Relaxed point defects in Mg2VN3 (Cmc21)

Each is one defect in a periodic cell, named by the atoms that it adds and removes. Nearby atoms may have rearranged, and its site needn't be the most stable one. Unless it was free, the lattice is the bulk crystal's, which may come from another functional.

One N vacancy (Mg24N35V12, charge +3), loosely relaxed in r2SCAN+rVV10:
71
Lattice="-9.8477 0 0 -4.9239 -8.6858 0 0 0 10.0263" pbc="T T T"
V -9.829 -7.736 -0.001
V -9.874 -1.94 0.008
N -9.765 -7.91 1.839
N -9.91 -2.115 1.849
N -4.935 -5.024 1.877
N -6.332 -7.623 2.036
N -6.357 -1.867 2.039
N -11.377 -4.7 2.066
N -8.412 -4.737 2.063
N -3.455 -1.837 2.052
Mg -8.183 -6.745 2.466
V -4.998 -6.671 2.522
Mg -11.156 -6.629 2.493
Mg -6.581 -3.862 2.475
V -9.882 -3.847 2.507
Mg -3.319 -3.819 2.498
Mg -8.198 -1.257 2.456
V -4.903 -0.959 2.505
Mg -1.657 -0.983 2.494
N -4.906 -6.627 4.287
N -9.865 -3.674 4.341
N -4.924 -0.793 4.346
N -11.351 -6.856 4.521
N -8.397 -0.999 4.486
N -8.374 -6.859 4.551
N -6.399 -3.963 4.573
N -3.485 -3.941 4.592
N -1.49 -1.056 4.577
V -9.844 -7.745 4.996
Mg -6.566 -7.74 5.015
Mg -11.496 -4.821 4.979
Mg -8.247 -4.833 4.982
V -4.931 -4.825 5.013
V -9.868 -1.926 4.99
Mg -6.56 -1.923 4.976
Mg -3.312 -1.924 5.007
Mg -13.11 -7.742 5.114
N -9.849 -7.883 6.824
N -9.845 -2.086 6.819
N -4.928 -5.015 6.851
N -6.379 -7.621 7.1
N -11.33 -4.71 7.07
N -8.4 -4.73 7.084
N -6.399 -1.845 7.075
N -3.464 -1.83 7.094
N -13.276 -7.639 7.214
Mg -11.406 -6.701 7.481
Mg -8.227 -6.747 7.468
Mg -6.568 -3.861 7.464
V -9.861 -3.832 7.505
Mg -3.308 -3.846 7.475
Mg -8.222 -1.031 7.497
Mg -1.63 -0.971 7.48
V -4.932 -0.946 7.507
V -4.942 -6.724 7.552
N -4.934 -0.771 9.347
N -4.931 -6.593 9.414
N -9.872 -3.658 9.351
Mg -13.083 -7.743 9.462
N -11.313 -6.811 9.645
N -8.384 -6.848 9.568
N -6.412 -3.969 9.592
N -3.501 -3.943 9.595
N -1.475 -1.05 9.585
N -8.37 -1.046 9.66
Mg -6.573 -7.728 9.926
Mg -11.504 -4.792 9.984
Mg -8.262 -4.825 9.968
V -4.95 -4.832 10.008
Mg -6.53 -1.935 9.967
Mg -3.311 -1.916 9.966

One N vacancy (Mg24N35V12, charge -1), relaxed in r2SCAN+rVV10:
71
Lattice="-9.8477 0 0 -4.9239 -8.6858 0 0 0 10.0263" pbc="T T T"
Mg -13.172 -7.677 0.031
Mg -6.527 -7.676 0.03
V -9.847 -1.917 0.003
N -9.846 -7.881 1.841
N -4.923 -4.972 1.762
N -9.848 -2.079 1.848
N -11.311 -4.718 2.04
N -8.389 -4.719 2.038
N -6.397 -1.827 2.057
N -3.453 -1.83 2.057
N -13.292 -7.574 2.22
N -6.407 -7.572 2.218
Mg -6.544 -3.864 2.422
Mg -3.306 -3.865 2.43
Mg -11.451 -6.722 2.489
Mg -8.244 -6.721 2.494
V -9.85 -3.833 2.494
Mg -8.221 -0.942 2.479
V -4.924 -0.947 2.502
Mg -1.628 -0.939 2.477
V -4.925 -6.646 2.589
N -9.85 -3.71 4.345
N -4.924 -0.815 4.346
N -6.406 -4.001 4.517
N -3.442 -3.997 4.525
N -11.299 -6.848 4.581
N -8.394 -6.847 4.587
N -8.376 -1.088 4.568
N -1.472 -1.088 4.566
Mg -13.146 -7.738 4.915
Mg -6.548 -7.738 4.918
V -4.925 -4.901 4.896
V -9.847 -7.749 5.023
Mg -11.473 -4.837 4.985
Mg -8.226 -4.835 4.986
V -9.848 -1.964 5.01
Mg -6.546 -1.975 4.955
Mg -3.301 -1.973 4.956
N -4.925 -5.011 6.826
N -9.848 -7.895 6.867
N -9.848 -2.1 6.861
N -13.281 -7.647 7.01
N -6.418 -7.65 7.015
N -11.318 -4.732 7.083
N -8.382 -4.73 7.084
N -6.394 -1.846 7.061
N -3.458 -1.844 7.062
V -4.927 -6.755 7.419
Mg -11.49 -6.76 7.473
Mg -8.206 -6.759 7.469
Mg -6.527 -3.877 7.463
Mg -3.324 -3.876 7.459
V -9.852 -3.839 7.519
V -4.928 -0.96 7.51
Mg -1.633 -0.951 7.482
Mg -8.217 -0.948 7.478
N -4.925 -6.585 9.322
N -9.851 -3.664 9.364
N -4.927 -0.794 9.358
N -11.326 -6.849 9.59
N -8.373 -6.849 9.585
N -6.417 -3.934 9.556
N -3.433 -3.933 9.554
N -8.379 -1.015 9.603
N -1.47 -1.014 9.607
V -9.847 -7.733 10.021
Mg -11.478 -4.818 9.961
Mg -8.223 -4.819 9.959
V -4.923 -4.831 9.967
Mg -6.559 -1.931 9.978
Mg -3.292 -1.931 9.978

One V vacancy (Mg24N36V11, charge -5), loosely relaxed in r2SCAN+rVV10:
71
Lattice="-9.8477 0 0 -4.9239 -8.6858 0 0 0 10.0263" pbc="T T T"
Mg -6.559 -1.942 0
Mg -3.283 -1.936 0.004
Mg -13.243 -7.626 0.257
Mg -6.453 -7.625 0.25
N -4.92 -4.871 1.648
N -9.848 -7.945 1.764
N -9.844 -2.142 1.818
N -11.303 -4.746 2.048
N -8.392 -4.742 2.05
N -6.366 -1.926 2.096
N -3.476 -1.92 2.102
N -6.629 -7.762 2.25
N -13.073 -7.766 2.255
Mg -11.422 -6.779 2.423
Mg -8.277 -6.775 2.42
Mg -8.195 -1.01 2.43
Mg -1.644 -1.006 2.428
Mg -6.495 -3.984 2.495
Mg -3.348 -3.98 2.493
V -9.85 -3.863 2.508
V -4.924 -0.987 2.504
Mg -13.215 -7.678 4.343
Mg -6.478 -7.671 4.331
N -4.924 -0.792 4.35
N -9.851 -3.73 4.358
N -11.278 -6.833 4.58
N -8.414 -6.832 4.579
N -6.434 -3.953 4.59
N -3.411 -3.95 4.588
N -8.389 -1.11 4.576
N -1.448 -1.101 4.574
N -4.923 -6.504 4.833
Mg -6.552 -1.949 4.942
Mg -3.288 -1.945 4.939
V -9.845 -7.724 5.038
Mg -11.495 -4.843 4.979
Mg -8.202 -4.84 4.977
V -9.844 -1.973 5.021
V -4.921 -4.827 5.139
N -9.847 -7.861 6.909
N -9.848 -2.1 6.893
N -13.291 -7.642 7.039
N -4.922 -4.852 6.994
N -6.403 -1.788 7.043
N -3.443 -1.786 7.041
N -6.405 -7.635 7.05
N -11.312 -4.738 7.072
N -8.386 -4.736 7.069
V -4.923 -6.741 7.346
Mg -11.535 -6.765 7.476
Mg -8.163 -6.761 7.475
V -9.85 -3.85 7.519
Mg -6.571 -3.805 7.496
Mg -3.275 -3.8 7.498
Mg -8.226 -0.902 7.47
V -4.924 -0.931 7.51
Mg -1.618 -0.898 7.472
N -4.92 -6.565 9.308
N -9.848 -3.709 9.355
N -4.922 -0.828 9.351
N -6.468 -3.887 9.525
N -3.378 -3.88 9.528
N -11.331 -6.841 9.58
N -8.364 -6.84 9.58
N -8.384 -1.032 9.596
N -1.457 -1.028 9.6
V -9.846 -7.735 9.975
Mg -11.506 -4.821 9.976
Mg -8.191 -4.82 9.978
V -4.921 -4.788 9.977
V -9.844 -1.938 10.001

One V vacancy (Mg24N36V11, charge -4, atomic moments summing to 0.7 μB), loosely relaxed in r2SCAN+rVV10:
71
Lattice="-9.8477 0 0 -4.9239 -8.6858 0 0 0 10.0263" pbc="T T T"
Mg -13.239 -7.648 0.19
Mg -6.453 -7.645 0.187
N -4.925 -4.883 1.657
N -9.845 -7.91 1.814
N -9.842 -2.149 1.81
N -11.31 -4.739 2.046
N -8.386 -4.735 2.045
N -6.372 -1.89 2.086
N -3.467 -1.885 2.089
N -13.126 -7.776 2.243
N -6.58 -7.777 2.245
Mg -11.456 -6.748 2.439
Mg -8.246 -6.74 2.44
Mg -6.492 -3.956 2.484
Mg -3.355 -3.957 2.483
V -9.85 -3.868 2.505
Mg -8.219 -1.042 2.457
V -4.922 -0.973 2.507
Mg -1.616 -1.044 2.459
N -4.922 -0.797 4.35
N -9.85 -3.733 4.355
Mg -13.205 -7.699 4.457
Mg -6.491 -7.696 4.458
N -11.284 -6.836 4.565
N -8.41 -6.833 4.564
N -6.433 -3.948 4.578
N -3.412 -3.948 4.577
N -8.385 -1.122 4.58
N -1.454 -1.115 4.58
N -4.923 -6.501 4.793
V -9.845 -7.726 5.02
Mg -11.5 -4.842 4.981
Mg -8.197 -4.839 4.981
V -9.844 -1.985 5.029
Mg -6.546 -1.956 4.958
Mg -3.295 -1.954 4.958
V -4.922 -4.827 5.119
N -9.846 -7.858 6.885
N -9.847 -2.103 6.89
N -13.288 -7.639 7.007
N -6.408 -7.635 7.01
N -4.922 -4.862 6.978
N -11.312 -4.741 7.074
N -8.385 -4.74 7.074
N -6.397 -1.788 7.057
N -3.447 -1.786 7.058
V -4.924 -6.739 7.337
Mg -11.53 -6.766 7.473
Mg -8.165 -6.763 7.474
V -9.85 -3.855 7.518
Mg -6.565 -3.81 7.499
Mg -3.281 -3.808 7.501
Mg -8.225 -0.902 7.46
V -4.924 -0.922 7.515
Mg -1.618 -0.9 7.461
N -4.921 -6.572 9.289
N -9.849 -3.703 9.354
N -4.923 -0.801 9.363
N -6.462 -3.889 9.533
N -3.386 -3.885 9.536
N -11.329 -6.847 9.591
N -8.362 -6.847 9.592
N -8.386 -1.028 9.585
N -1.456 -1.025 9.589
V -9.845 -7.727 10.007
Mg -11.505 -4.816 9.973
Mg -8.192 -4.815 9.972
V -4.922 -4.792 9.982
V -9.844 -1.936 9.993
Mg -6.56 -1.937 10.011
Mg -3.283 -1.933 10.012

One interstitial N atom (Mg24N37V12, charge +1), loosely relaxed in r2SCAN+rVV10:
73
Lattice="-9.8477 0 0 -4.9239 -8.6858 0 0 0 10.0263" pbc="T T T"
Mg -13.199 -7.732 0.016
V -9.823 -7.737 0.02
Mg -11.437 -4.842 0.048
N -9.795 -7.887 1.846
N -4.962 -4.993 1.789
N -9.845 -2.073 1.826
N -8.361 -4.703 2.047
N -3.426 -1.792 2.023
N -13.323 -7.629 2.081
N -6.4 -7.613 2.051
N -6.367 -1.823 2.058
N -11.335 -4.727 2.159
Mg -3.357 -3.806 2.323
Mg -11.468 -6.802 2.378
Mg -8.207 -6.72 2.472
V -4.939 -6.732 2.491
V -9.818 -3.806 2.481
Mg -6.544 -3.83 2.479
Mg -8.204 -0.959 2.457
V -4.896 -0.942 2.501
Mg -1.608 -0.935 2.482
N -4.94 -6.563 4.327
N -9.816 -3.652 4.302
N -4.899 -0.764 4.343
Mg -11.568 -4.796 4.431
N -3.545 -3.902 4.418
N -11.321 -6.828 4.519
N -8.362 -1.034 4.547
N -8.389 -6.82 4.569
N -6.424 -3.928 4.573
N -1.452 -1.034 4.583
Mg -13.15 -7.702 4.942
Mg -8.23 -4.808 4.931
Mg -6.535 -1.902 4.95
V -9.859 -7.7 4.99
Mg -6.561 -7.7 4.965
V -4.942 -4.813 4.955
V -9.818 -1.906 5.011
Mg -3.28 -1.923 4.95
N -11.326 -4.236 6.513
N -4.889 -4.985 6.813
N -9.848 -7.872 6.851
N -9.77 -2.035 6.854
N -13.34 -7.666 7.047
N -8.352 -4.693 7.048
N -6.41 -7.576 7.058
N -6.354 -1.814 7.061
N -3.406 -1.817 7.059
N -11.205 -5.068 7.413
Mg -6.513 -3.84 7.422
Mg -1.577 -0.917 7.442
Mg -8.232 -6.735 7.485
V -4.927 -6.73 7.49
V -9.729 -3.782 7.547
Mg -3.454 -3.775 7.529
Mg -8.186 -0.962 7.5
V -4.886 -0.937 7.498
Mg -11.537 -7.063 7.65
N -4.923 -6.569 9.334
N -4.899 -0.776 9.34
N -9.832 -3.669 9.387
N -6.364 -3.941 9.522
N -1.434 -1.018 9.55
N -8.386 -6.818 9.576
N -3.396 -3.95 9.587
N -8.34 -1.049 9.594
N -11.344 -6.88 9.704
Mg -6.557 -7.699 9.977
Mg -8.184 -4.809 9.992
V -4.916 -4.833 9.993
V -9.828 -1.907 10.013
Mg -6.514 -1.928 9.988
Mg -3.25 -1.899 9.963

One interstitial N atom (Mg24N37V12, charge +3), loosely relaxed in r2SCAN+rVV10:
73
Lattice="-9.8477 0 0 -4.9239 -8.6858 0 0 0 10.0263" pbc="T T T"
Mg -11.433 -4.867 0.013
Mg -8.252 -4.861 0.001
V -4.953 -4.864 0.068
Mg -3.264 -1.926 0.102
N -9.874 -7.895 1.811
N -9.785 -2.113 1.798
N -4.931 -4.963 1.9
N -6.375 -7.556 2.049
N -6.382 -1.85 2.017
N -13.307 -7.619 2.118
N -8.41 -4.769 2.087
N -11.332 -4.732 2.118
Mg -3.28 -3.828 2.249
N -3.388 -1.775 2.218
Mg -6.601 -3.867 2.417
Mg -1.466 -0.88 2.353
Mg -8.23 -6.775 2.466
Mg -11.479 -6.739 2.504
V -4.918 -6.708 2.53
V -9.844 -3.839 2.506
Mg -8.192 -0.961 2.488
V -4.983 -0.918 2.484
N -9.82 -3.648 4.334
N -5.02 -0.763 4.31
N -4.874 -6.446 4.402
Mg -3.136 -1.561 4.362
N -1.302 -0.91 4.495
N -8.381 -6.897 4.591
N -11.317 -6.794 4.621
N -6.45 -3.988 4.555
N -8.302 -1.056 4.597
N -3.35 -3.652 4.807
Mg -13.145 -7.711 4.973
V -9.877 -7.729 5.002
Mg -6.497 -7.645 5.015
Mg -8.276 -4.86 4.962
Mg -11.38 -4.78 5.001
Mg -6.543 -1.962 5.006
V -9.783 -1.914 4.997
V -5.032 -4.77 5.117
N -4.038 -3.02 5.772
N -3.532 -2.15 6.664
N -9.844 -2.135 6.835
N -9.841 -8.002 6.857
N -5.054 -5.044 6.931
N -6.432 -7.702 7.13
N -13.33 -7.617 7.075
N -11.357 -4.753 7.088
N -8.426 -4.776 7.056
N -6.433 -1.863 7.129
Mg -1.607 -1.044 7.431
Mg -11.477 -6.783 7.453
Mg -8.242 -6.778 7.486
V -9.868 -3.869 7.52
V -4.997 -1.007 7.504
Mg -8.277 -0.945 7.469
V -4.967 -6.803 7.559
Mg -6.656 -3.905 7.594
Mg -3.317 -4.144 7.728
N -4.865 -0.878 9.287
N -4.914 -6.586 9.395
N -9.843 -3.715 9.355
N -8.383 -1.059 9.55
N -11.31 -6.882 9.554
N -8.403 -6.866 9.584
N -1.494 -1.092 9.558
N -6.418 -3.983 9.659
N -3.45 -3.942 9.737
Mg -6.562 -7.74 9.942
V -9.851 -7.757 9.989
Mg -13.143 -7.741 10.024
V -9.833 -1.964 9.99
Mg -6.57 -1.951 9.96

One interstitial N atom (Mg24N37V12, charge -3), loosely relaxed in r2SCAN+rVV10:
73
Lattice="-9.8477 0 0 -4.9239 -8.6858 0 0 0 10.0263" pbc="T T T"
V -9.842 -7.802 0.039
Mg -6.586 -7.723 0.021
V -4.989 -4.83 0.045
Mg -6.617 -1.931 0.029
N -8.267 -4.837 1.728
N -9.833 -1.854 1.753
N -9.78 -7.939 1.884
N -5.053 -5.012 1.89
N -13.357 -7.635 2.102
N -6.437 -7.641 2.139
N -11.321 -4.729 2.13
V -9.668 -3.783 2.06
N -3.467 -1.831 2.077
Mg -11.481 -6.789 2.236
Mg -3.348 -3.868 2.249
N -6.424 -1.841 2.16
Mg -8.232 -6.697 2.487
Mg -1.623 -0.987 2.502
V -4.968 -6.743 2.551
Mg -6.692 -3.873 2.562
V -4.92 -0.97 2.563
Mg -8.276 -0.982 2.655
N -9.226 -3.341 3.71
Mg -11.456 -4.823 4.229
N -11.319 -6.892 4.438
N -4.942 -6.605 4.393
N -3.508 -3.98 4.439
N -4.872 -0.811 4.401
N -8.402 -6.799 4.602
N -1.465 -1.13 4.591
N -6.434 -3.986 4.66
N -8.37 -1.006 4.762
Mg -6.571 -7.768 4.952
Mg -13.129 -7.681 5.026
V -9.874 -7.718 4.999
V -4.923 -4.848 5.013
Mg -3.264 -2.017 5.005
Mg -6.557 -1.938 4.953
Mg -8.378 -4.748 5.099
V -9.844 -2.041 5.083
N -10.314 -3.967 5.553
N -9.914 -7.875 6.855
N -4.875 -4.967 6.87
N -6.388 -7.604 7.033
N -9.86 -2.011 7.009
N -6.37 -1.841 7.035
N -13.289 -7.573 7.116
N -3.467 -1.858 7.096
N -8.341 -4.769 7.316
V -9.978 -3.879 7.251
Mg -8.232 -6.78 7.446
Mg -6.544 -3.851 7.426
Mg -8.209 -0.939 7.433
V -4.932 -6.717 7.525
V -4.942 -0.957 7.511
Mg -1.638 -0.93 7.52
Mg -3.311 -3.856 7.64
Mg -11.486 -6.753 7.659
N -11.416 -4.783 7.802
N -4.965 -6.579 9.372
N -4.98 -0.838 9.362
N -8.415 -6.93 9.537
N -6.357 -3.904 9.526
N -8.313 -1.006 9.49
N -1.551 -0.984 9.561
Mg -8.229 -4.835 9.657
N -11.351 -6.917 9.804
N -3.51 -3.911 9.796
N -9.822 -3.585 9.755
Mg -11.447 -4.797 9.915
Mg -13.219 -7.764 10.025
Mg -3.295 -1.878 10
V -9.839 -1.843 9.991

One interstitial N atom (Mg24N37V12, charge +2, atomic moments summing to 0.7 μB), loosely relaxed in r2SCAN+rVV10:
73
Lattice="-9.8477 0 0 -4.9239 -8.6858 0 0 0 10.0263" pbc="T T T"
Mg -13.19 -7.727 0.012
V -9.817 -7.732 0.013
Mg -11.456 -4.847 0.062
N -9.788 -7.888 1.834
N -4.962 -4.995 1.793
N -9.832 -2.077 1.823
N -3.419 -1.788 2.04
N -13.32 -7.636 2.08
N -6.395 -7.615 2.06
N -8.362 -4.707 2.054
N -6.362 -1.823 2.06
N -11.326 -4.725 2.154
Mg -3.362 -3.8 2.319
Mg -11.462 -6.816 2.367
Mg -8.203 -6.731 2.483
V -4.934 -6.735 2.494
V -9.811 -3.808 2.483
Mg -6.538 -3.828 2.48
Mg -8.188 -0.958 2.459
V -4.893 -0.937 2.505
Mg -1.603 -0.935 2.482
N -4.932 -6.563 4.329
N -9.822 -3.668 4.319
N -4.891 -0.762 4.347
Mg -11.566 -4.823 4.358
N -3.527 -3.908 4.43
N -11.315 -6.832 4.514
N -8.38 -6.822 4.58
N -6.415 -3.936 4.574
N -8.353 -1.05 4.561
N -1.425 -1.041 4.595
Mg -13.142 -7.699 4.938
Mg -8.22 -4.815 4.919
Mg -3.272 -1.924 4.946
V -9.853 -7.701 4.993
Mg -6.549 -7.697 4.966
V -4.937 -4.819 4.961
V -9.804 -1.924 4.992
Mg -6.511 -1.912 4.951
N -11.45 -4.175 6.486
N -4.905 -4.985 6.817
N -9.848 -7.867 6.855
N -9.778 -2.076 6.871
N -13.33 -7.659 7.042
N -6.398 -7.582 7.061
N -8.377 -4.697 7.051
N -6.352 -1.821 7.067
N -3.399 -1.79 7.055
N -11.321 -5.022 7.317
Mg -6.526 -3.846 7.425
Mg -8.22 -6.753 7.484
V -4.922 -6.729 7.493
Mg -8.175 -0.948 7.489
V -4.889 -0.927 7.501
Mg -1.581 -0.906 7.458
Mg -11.528 -7.067 7.646
V -9.714 -3.756 7.561
Mg -3.565 -3.713 7.582
N -4.918 -6.567 9.337
N -4.899 -0.775 9.339
N -9.817 -3.698 9.351
N -6.369 -3.946 9.522
N -8.374 -6.827 9.571
N -3.398 -3.938 9.609
N -8.346 -1.054 9.582
N -1.422 -1.023 9.559
N -11.339 -6.863 9.685
Mg -6.547 -7.697 9.988
Mg -8.168 -4.835 10.007
V -4.92 -4.836 10.002
V -9.822 -1.905 10.014
Mg -6.508 -1.931 9.99
Mg -3.253 -1.886 9.986

One interstitial Mg atom (Mg25N36V12, charge +1, atomic moments summing to 0.9 μB), loosely relaxed in r2SCAN+rVV10:
73
Lattice="-9.8477 0 0 -4.9239 -8.6858 0 0 0 10.0263" pbc="T T T"
Mg -6.553 -7.677 0.03
V -9.825 -1.947 0.04
Mg -3.29 -1.92 0.026
V -4.951 -4.864 0.07
Mg -11.418 -4.845 0.073
N -9.848 -7.855 1.776
N -4.996 -5.001 1.898
N -9.789 -2.081 1.88
N -6.414 -1.832 1.944
N -13.332 -7.607 2.006
N -6.415 -7.608 2.126
N -8.362 -4.722 2.095
N -3.478 -1.823 2.146
N -11.303 -4.774 2.198
Mg -3.305 -3.892 2.327
Mg -11.495 -6.821 2.42
Mg -8.182 -0.918 2.44
V -5.009 -0.904 2.398
Mg -1.586 -0.949 2.366
Mg -8.244 -6.736 2.495
V -4.934 -6.74 2.535
Mg -6.572 -3.817 2.497
V -9.812 -3.831 2.57
N -5.067 -0.753 4.239
Mg -3.435 -1.841 4.312
N -4.895 -6.566 4.382
N -9.841 -3.736 4.422
N -1.541 -1.148 4.534
N -8.251 -1.006 4.536
N -11.331 -6.941 4.551
N -8.387 -6.872 4.582
Mg -11.448 -4.994 4.575
N -6.346 -3.942 4.597
N -3.362 -3.882 4.566
Mg -6.552 -7.777 4.949
V -9.752 -1.87 4.852
V -9.851 -7.765 5.015
Mg -13.144 -7.725 5.02
Mg -8.203 -4.845 4.999
V -4.865 -4.809 5.015
Mg -6.525 -1.939 5.044
Mg -1.954 -2.89 5.952
N -4.898 -4.994 6.847
N -9.93 -2.138 6.803
N -9.83 -7.943 6.861
N -11.376 -4.644 7.018
N -13.296 -7.638 7.115
N -6.382 -7.62 7.056
N -8.375 -4.745 7.092
N -6.356 -1.864 7.134
N -3.359 -1.923 7.139
Mg -11.46 -6.703 7.431
Mg -8.248 -1.001 7.443
Mg -8.208 -6.76 7.468
V -4.922 -6.743 7.514
V -9.835 -3.852 7.541
Mg -6.546 -3.896 7.476
V -4.861 -0.997 7.526
Mg -1.585 -0.864 7.663
Mg -3.397 -3.962 7.765
N -4.932 -6.571 9.36
N -9.856 -3.692 9.385
N -4.886 -0.8 9.361
N -11.307 -6.821 9.54
N -8.388 -1.068 9.546
N -8.362 -6.827 9.565
N -6.372 -3.969 9.575
N -1.469 -1.022 9.723
N -3.429 -3.969 9.801
Mg -13.139 -7.723 9.919
Mg -6.553 -1.938 9.884
V -9.835 -7.714 9.964
Mg -8.214 -4.816 10.006

One interstitial V atom (Mg24N36V13, charge +5), loosely relaxed in r2SCAN+rVV10:
73
Lattice="-9.8477 0 0 -4.9239 -8.6858 0 0 0 10.0263" pbc="T T T"
V -9.819 -1.955 0.03
Mg -3.303 -1.934 0.042
Mg -6.535 -7.672 0.092
Mg -11.396 -4.887 0.114
V -4.967 -4.883 0.094
N -9.899 -7.86 1.721
N -5 -5.008 1.92
N -9.783 -2.128 1.867
N -13.328 -7.588 2.031
N -6.451 -1.827 1.962
N -8.358 -4.76 2.051
N -3.5 -1.821 2.137
N -6.4 -7.653 2.221
N -11.281 -4.785 2.249
Mg -3.284 -3.885 2.16
Mg -1.596 -0.993 2.244
Mg -8.216 -0.902 2.413
V -5.052 -0.887 2.372
Mg -11.497 -6.838 2.49
Mg -8.259 -6.783 2.463
V -9.764 -3.855 2.515
Mg -6.573 -3.823 2.465
V -4.928 -6.735 2.563
Mg -3.478 -1.768 4.196
N -5.125 -0.71 4.21
N -4.871 -6.496 4.419
N -9.714 -3.691 4.376
Mg -11.369 -4.936 4.512
N -8.388 -6.894 4.571
N -6.304 -3.923 4.591
N -8.372 -0.986 4.552
N -11.335 -6.881 4.67
N -1.562 -1.319 4.7
N -3.236 -3.736 4.771
Mg -6.541 -7.792 4.915
V -9.73 -1.966 4.949
V -9.852 -7.756 5.018
Mg -13.157 -7.689 5.04
Mg -8.134 -4.891 4.982
Mg -6.571 -1.91 4.984
V -4.874 -4.791 5.069
V -2.157 -2.869 5.991
N -9.945 -2.134 6.815
N -9.78 -7.989 6.873
N -4.95 -4.985 6.857
N -11.429 -4.473 6.892
N -6.373 -7.642 7.017
N -13.297 -7.61 7.12
N -8.407 -4.746 7.076
N -3.261 -2.026 7.07
N -6.36 -1.84 7.077
Mg -11.449 -6.696 7.319
Mg -8.173 -6.775 7.486
V -4.941 -6.756 7.516
Mg -6.568 -3.875 7.507
V -9.809 -3.826 7.547
V -4.903 -0.992 7.512
Mg -8.213 -0.936 7.473
Mg -1.526 -0.82 7.727
Mg -3.431 -4.093 7.864
N -9.861 -3.706 9.348
N -4.895 -0.84 9.293
N -11.275 -6.796 9.42
N -4.943 -6.57 9.359
N -8.405 -1.06 9.545
N -8.345 -6.853 9.571
N -6.365 -3.966 9.582
N -1.47 -1.032 9.763
Mg -13.111 -7.688 9.91
V -9.84 -7.702 9.912
N -3.412 -3.991 9.863
Mg -6.57 -1.95 9.919
Mg -8.194 -4.844 9.975

One interstitial V atom (Mg24N36V13, charge +4, atomic moments summing to 0.9 μB), loosely relaxed in r2SCAN+rVV10:
73
Lattice="-9.8477 0 0 -4.9239 -8.6858 0 0 0 10.0263" pbc="T T T"
V -9.825 -1.957 0.041
Mg -3.297 -1.945 0.037
Mg -6.549 -7.66 0.105
Mg -11.413 -4.886 0.104
V -4.968 -4.881 0.081
N -9.879 -7.858 1.733
N -5.005 -5.01 1.905
N -9.776 -2.125 1.877
N -13.328 -7.596 2.013
N -6.439 -1.822 1.966
N -8.359 -4.751 2.062
N -3.497 -1.831 2.124
N -6.408 -7.638 2.214
N -11.286 -4.788 2.227
Mg -3.294 -3.9 2.221
Mg -1.594 -0.982 2.285
Mg -8.203 -0.901 2.426
V -5.029 -0.892 2.382
Mg -11.497 -6.836 2.477
Mg -8.257 -6.767 2.483
V -9.782 -3.86 2.523
Mg -6.567 -3.82 2.485
V -4.925 -6.735 2.558
Mg -3.442 -1.854 4.21
N -5.063 -0.733 4.225
N -4.862 -6.512 4.402
N -9.752 -3.691 4.38
N -11.325 -6.91 4.628
N -8.39 -6.872 4.584
Mg -11.413 -4.948 4.578
N -6.309 -3.918 4.594
N -1.531 -1.253 4.585
N -8.343 -0.993 4.559
N -3.279 -3.801 4.727
Mg -6.542 -7.781 4.899
V -9.749 -1.94 4.904
V -9.843 -7.764 5.012
Mg -13.153 -7.693 5.036
Mg -8.138 -4.863 4.981
Mg -6.541 -1.914 4.979
V -4.848 -4.785 5.057
V -2.075 -2.806 6.08
N -10.01 -2.132 6.783
N -9.793 -7.976 6.876
N -4.944 -4.995 6.862
N -11.418 -4.549 6.899
N -6.385 -7.625 7.009
N -13.305 -7.626 7.119
N -8.407 -4.727 7.078
N -3.245 -1.992 7.115
N -6.353 -1.838 7.081
Mg -11.461 -6.698 7.341
Mg -8.231 -0.961 7.445
Mg -8.184 -6.758 7.47
V -4.945 -6.75 7.513
Mg -6.559 -3.879 7.493
V -9.832 -3.838 7.545
V -4.9 -0.98 7.518
Mg -3.419 -4.096 7.823
Mg -1.526 -0.784 7.753
N -4.895 -0.833 9.301
N -11.286 -6.811 9.448
N -4.953 -6.577 9.358
N -9.88 -3.701 9.357
N -8.408 -1.078 9.529
N -8.353 -6.841 9.561
N -6.372 -3.963 9.575
N -3.419 -3.995 9.836
N -1.47 -1.02 9.777
Mg -13.127 -7.705 9.903
V -9.838 -7.702 9.924
Mg -6.568 -1.949 9.919
Mg -8.202 -4.831 9.981

N in place of one Mg atom (Mg23N37V12, charge +1), loosely relaxed in r2SCAN+rVV10:
72
Lattice="-9.8477 0 0 -4.9239 -8.6858 0 0 0 10.0263" pbc="T T T"
V -9.88 -1.988 0.009
V -9.821 -7.792 0.081
N -12.765 -7.408 0.322
N -12.976 -7.467 1.64
N -4.939 -5.013 1.837
N -9.709 -7.902 1.87
N -9.868 -2.111 1.868
N -6.312 -7.626 1.971
N -11.322 -4.71 2.035
N -6.373 -1.809 2.041
N -8.379 -4.743 2.078
N -3.459 -1.872 2.087
Mg -8.212 -0.959 2.299
V -4.878 -6.725 2.368
Mg -6.566 -3.827 2.443
Mg -11.258 -6.669 2.536
Mg -8.121 -6.733 2.512
Mg -3.291 -3.876 2.492
V -9.851 -3.839 2.515
V -4.905 -0.976 2.533
Mg -1.636 -0.974 2.458
N -4.847 -6.636 4.182
N -9.866 -3.702 4.354
N -8.397 -1.025 4.427
N -4.937 -0.802 4.373
N -6.381 -3.955 4.528
N -11.301 -6.858 4.565
N -8.35 -6.874 4.6
N -3.443 -3.965 4.583
N -1.476 -1.058 4.551
Mg -13.114 -7.756 5.023
V -9.84 -7.747 5.039
Mg -6.498 -7.738 4.986
V -4.917 -4.857 4.952
Mg -11.469 -4.844 5.046
Mg -8.22 -4.827 4.967
V -9.839 -1.928 4.967
Mg -6.601 -1.927 4.969
Mg -3.295 -1.939 4.968
N -4.965 -5.006 6.775
N -9.84 -2.111 6.815
N -9.911 -7.876 6.886
N -13.36 -7.633 7.051
N -6.427 -7.645 7.076
N -11.343 -4.793 7.145
N -8.397 -4.735 7.068
N -6.433 -1.815 7.093
N -3.49 -1.84 7.062
Mg -8.249 -6.752 7.427
V -4.969 -6.732 7.511
V -9.865 -3.858 7.523
Mg -6.578 -3.851 7.474
Mg -3.333 -3.874 7.451
V -4.948 -0.953 7.508
Mg -1.637 -0.987 7.47
Mg -11.583 -6.807 7.556
Mg -8.276 -0.923 7.6
N -5.074 -6.464 9.295
N -9.89 -3.744 9.355
N -4.924 -0.779 9.377
N -3.498 -3.945 9.548
N -8.484 -6.839 9.558
N -6.443 -3.916 9.584
N -8.411 -1.211 9.634
N -1.503 -1.069 9.567
Mg -6.545 -7.747 9.882
N -11.575 -7.001 9.858
Mg -11.541 -4.777 9.985
Mg -8.245 -4.806 9.997
V -4.979 -4.815 9.979
Mg -3.303 -1.951 9.986
Mg -6.548 -1.925 9.967
